Relaxed point defects in WS2IAg (P2/c)

Each is one defect in a periodic cell, named by the atoms that it adds and removes. Nearby atoms may have rearranged, and its site needn't be the most stable one. Unless it was free, the lattice is the bulk crystal's, which may come from another functional.

One interstitial Ag atom (Ag17I16S32W16, charge +1), relaxed in r2SCAN+rVV10:
81
Lattice="0.3417 6.3537 -5.5463 0.3417 -6.3537 -5.5463 -27.0713 0 -0.1038" pbc="T T T"
S -21.739 -0.794 -10.448
Ag -16.459 -0.135 -10.009
Ag -9.43 0.414 -9.52
S -4.125 -0.792 -9.07
S -1.018 -0.791 -8.883
S -1.018 2.384 -8.881
I -18.511 -1.649 -8.679
W -23.406 -0.797 -8.698
W -23.406 2.379 -8.695
I -11.401 -1.584 -8.523
I -14.518 1.456 -8.395
W -2.626 -2.38 -8.05
W -2.631 0.796 -8.047
S -25.019 -2.384 -7.862
S -25.015 0.79 -7.863
I -7.621 1.792 -7.844
S -21.921 -2.39 -7.665
S -21.909 0.789 -7.674
S -21.908 3.967 -7.669
Ag -16.427 3.398 -7.284
Ag -16.607 -3.216 -7.222
Ag -16.605 -0.15 -7.205
Ag -9.554 -3.179 -6.751
Ag -9.506 -0.125 -6.792
Ag -9.657 3.435 -6.701
S -4.287 -2.387 -6.306
S -4.297 0.792 -6.298
S -4.297 3.969 -6.304
I -18.546 1.771 -6.177
S -1.189 -5.562 -6.109
I -18.655 -4.958 -6.081
S -1.187 -2.382 -6.109
S -1.191 0.793 -6.109
S -1.19 3.971 -6.109
W -23.576 -5.56 -5.925
W -23.581 -2.383 -5.921
W -23.575 0.793 -5.925
W -23.576 3.97 -5.924
I -14.562 4.837 -5.691
Ag -11.909 -1.555 -5.645
I -11.676 1.541 -5.616
I -11.777 -4.653 -5.516
I -14.806 -1.642 -5.495
W -2.796 -3.972 -5.275
W -2.801 -0.795 -5.274
W -2.8 2.382 -5.277
W -2.802 5.558 -5.274
I -7.663 -1.623 -5.245
S -25.188 -3.974 -5.088
S -25.188 -0.793 -5.09
S -25.188 2.381 -5.092
S -25.186 5.559 -5.091
I -7.873 4.872 -4.999
S -22.084 -3.969 -4.894
S -22.081 -0.795 -4.901
S -22.084 2.383 -4.894
Ag -16.747 0.412 -4.47
Ag -16.745 3.303 -4.492
Ag -16.838 -3.595 -4.439
Ag -9.845 -3.021 -3.954
Ag -9.783 -0.085 -4.002
Ag -9.75 2.874 -3.981
S -4.462 -3.967 -3.533
I -18.59 -1.524 -3.464
S -4.465 -0.791 -3.523
S -4.462 2.388 -3.532
S -1.361 -0.792 -3.335
S -1.359 2.383 -3.338
W -23.747 -0.799 -3.152
W -23.753 2.379 -3.151
I -14.764 1.747 -2.939
I -11.992 -1.493 -2.614
W -2.971 -2.381 -2.502
W -2.972 0.797 -2.5
I -7.875 1.469 -2.43
S -25.358 -2.386 -2.316
S -25.359 0.789 -2.317
S -22.256 0.79 -2.131
Ag -16.783 0 -1.714
Ag -9.988 0.046 -1.193
S -4.635 0.793 -0.749

One interstitial Ag atom (Ag17I16S32W16, charge -1), loosely relaxed in r2SCAN+rVV10:
81
Lattice="0.3417 6.3537 -5.5463 0.3417 -6.3537 -5.5463 -27.0713 0 -0.1038" pbc="T T T"
S -21.736 -0.761 -10.461
Ag -16.379 0.335 -9.972
Ag -10.037 -0.25 -9.469
S -3.988 -0.744 -9.13
S -0.881 2.42 -8.95
I -18.461 -1.439 -8.907
S -0.887 -0.756 -8.94
W -23.401 -0.767 -8.71
W -23.406 2.41 -8.707
I -14.605 1.738 -8.262
W -2.502 -2.342 -8.11
W -2.491 0.839 -8.107
S -25.011 -2.352 -7.872
S -25.012 0.821 -7.875
I -7.429 1.495 -7.909
I -11.485 -1.795 -7.779
S -21.906 -2.356 -7.678
S -21.91 0.82 -7.691
S -21.92 3.994 -7.67
Ag -16.592 -2.839 -7.237
Ag -16.699 0.115 -7.183
Ag -16.8 3.135 -7.16
Ag -9.789 -3.877 -6.766
Ag -9.444 3.47 -6.762
Ag -9.636 0.277 -6.668
S -4.172 -2.345 -6.362
S -4.161 0.831 -6.357
S -4.136 4.005 -6.381
S -1.058 -5.522 -6.171
S -1.062 -2.345 -6.172
S -1.055 0.829 -6.168
S -1.047 4.01 -6.172
I -18.594 -4.624 -6.104
W -23.57 -5.527 -5.936
W -23.57 -2.35 -5.933
W -23.571 0.828 -5.937
I -18.894 1.484 -5.933
W -23.582 4.004 -5.93
I -14.737 -1.419 -5.664
I -14.927 4.678 -5.462
Ag -8.302 -5.818 -5.425
I -12.562 -4.859 -5.432
I -11.595 1.864 -5.362
W -2.669 -3.935 -5.34
W -2.668 -0.756 -5.336
W -2.659 2.422 -5.34
W -2.662 5.594 -5.334
S -25.18 -3.939 -5.103
I -8.137 -1.69 -5.145
S -25.179 -0.761 -5.102
S -25.186 2.411 -5.098
I -7.205 4.303 -5.097
S -25.184 5.596 -5.101
S -22.079 -3.937 -4.902
S -22.076 -0.758 -4.915
S -22.091 2.422 -4.899
Ag -16.723 -3.08 -4.427
Ag -16.93 -0.05 -4.397
Ag -16.96 2.885 -4.405
Ag -9.9 -3.819 -4.004
Ag -9.564 3.363 -3.875
Ag -9.774 0.293 -3.689
S -4.332 -3.928 -3.594
S -4.337 -0.756 -3.588
S -4.327 2.423 -3.599
S -1.225 -0.748 -3.4
S -1.229 2.425 -3.395
I -18.977 -1.687 -3.199
W -23.741 -0.765 -3.163
W -23.747 2.411 -3.157
I -11.844 -1.804 -3.11
I -15.115 1.495 -2.794
W -2.823 -2.343 -2.572
W -2.838 0.834 -2.563
I -7.588 1.553 -2.402
S -25.356 -2.352 -2.329
S -25.351 0.82 -2.328
S -22.244 0.821 -2.14
Ag -17.081 -0.273 -1.601
Ag -10.927 -0.25 -1.092
S -4.502 0.824 -0.809

One interstitial Ag atom (Ag17I16S32W16, atomic moments summing to 0.7 μB), loosely relaxed in r2SCAN+rVV10:
81
Lattice="0.3417 6.3537 -5.5463 0.3417 -6.3537 -5.5463 -27.0713 0 -0.1038" pbc="T T T"
S -21.734 -0.76 -10.477
Ag -16.573 -0.085 -9.959
Ag -9.666 0.147 -9.33
S -4.067 -0.749 -9.144
S -0.954 -0.74 -8.956
S -0.956 2.43 -8.944
I -18.58 -1.697 -8.708
W -23.402 -0.766 -8.725
W -23.405 2.411 -8.719
I -11.597 -1.668 -8.375
I -14.67 1.477 -8.338
W -2.551 -2.336 -8.13
W -2.57 0.841 -8.118
I -7.671 1.81 -8.106
S -25.02 -2.352 -7.893
S -25.013 0.821 -7.89
S -21.925 -2.361 -7.687
S -21.902 0.819 -7.703
Ag -16.723 -3.246 -7.188
Ag -16.668 -0.285 -7.177
Ag -16.529 3.475 -7.244
Ag -9.549 -2.805 -6.688
Ag -9.858 2.957 -6.593
Ag -9.254 0.106 -6.508
S -4.189 -2.348 -6.39
S -4.242 0.837 -6.37
S -4.245 4.02 -6.37
S -1.12 -5.518 -6.176
S -1.115 -2.335 -6.181
S -1.131 0.843 -6.179
I -18.551 1.697 -6.162
S -1.133 4.016 -6.177
W -23.573 -5.528 -5.953
I -18.771 -4.902 -5.975
W -23.57 0.826 -5.953
W -23.572 4.002 -5.95
W -23.585 -2.35 -5.947
I -11.738 -4.837 -5.611
I -14.72 4.878 -5.598
I -14.831 -1.699 -5.503
I -12.103 1.642 -5.467
I -7.303 -1.644 -5.391
Ag -11.482 -1.151 -5.404
W -2.723 -3.928 -5.344
W -2.733 -0.747 -5.346
W -2.746 2.428 -5.347
W -2.74 5.605 -5.345
S -25.189 -3.944 -5.114
S -25.187 -0.758 -5.117
S -25.185 2.413 -5.122
S -25.183 5.59 -5.119
S -22.089 -3.932 -4.918
S -22.077 -0.763 -4.932
S -22.078 2.415 -4.919
I -8.103 4.443 -4.784
Ag -16.729 0.31 -4.458
Ag -16.898 -3.505 -4.41
Ag -16.776 3.234 -4.448
Ag -10.126 -3.173 -3.945
Ag -9.313 -0.474 -3.77
Ag -10.047 2.376 -3.758
S -4.402 -3.923 -3.602
S -4.392 -0.737 -3.588
S -4.409 2.43 -3.594
I -18.722 -1.487 -3.396
S -1.297 -0.748 -3.403
S -1.293 2.426 -3.414
W -23.743 -0.767 -3.18
W -23.751 2.41 -3.179
I -14.886 1.684 -2.825
W -2.911 -2.335 -2.569
W -2.901 0.845 -2.568
I -12.207 -1.748 -2.522
S -25.355 -2.353 -2.343
S -25.357 0.82 -2.346
S -22.252 0.821 -2.162
S -22.245 -2.357 -2.148
I -8.094 1.305 -1.99
Ag -16.95 0.051 -1.664
Ag -10.184 -0.476 -1.039
S -4.569 0.844 -0.819
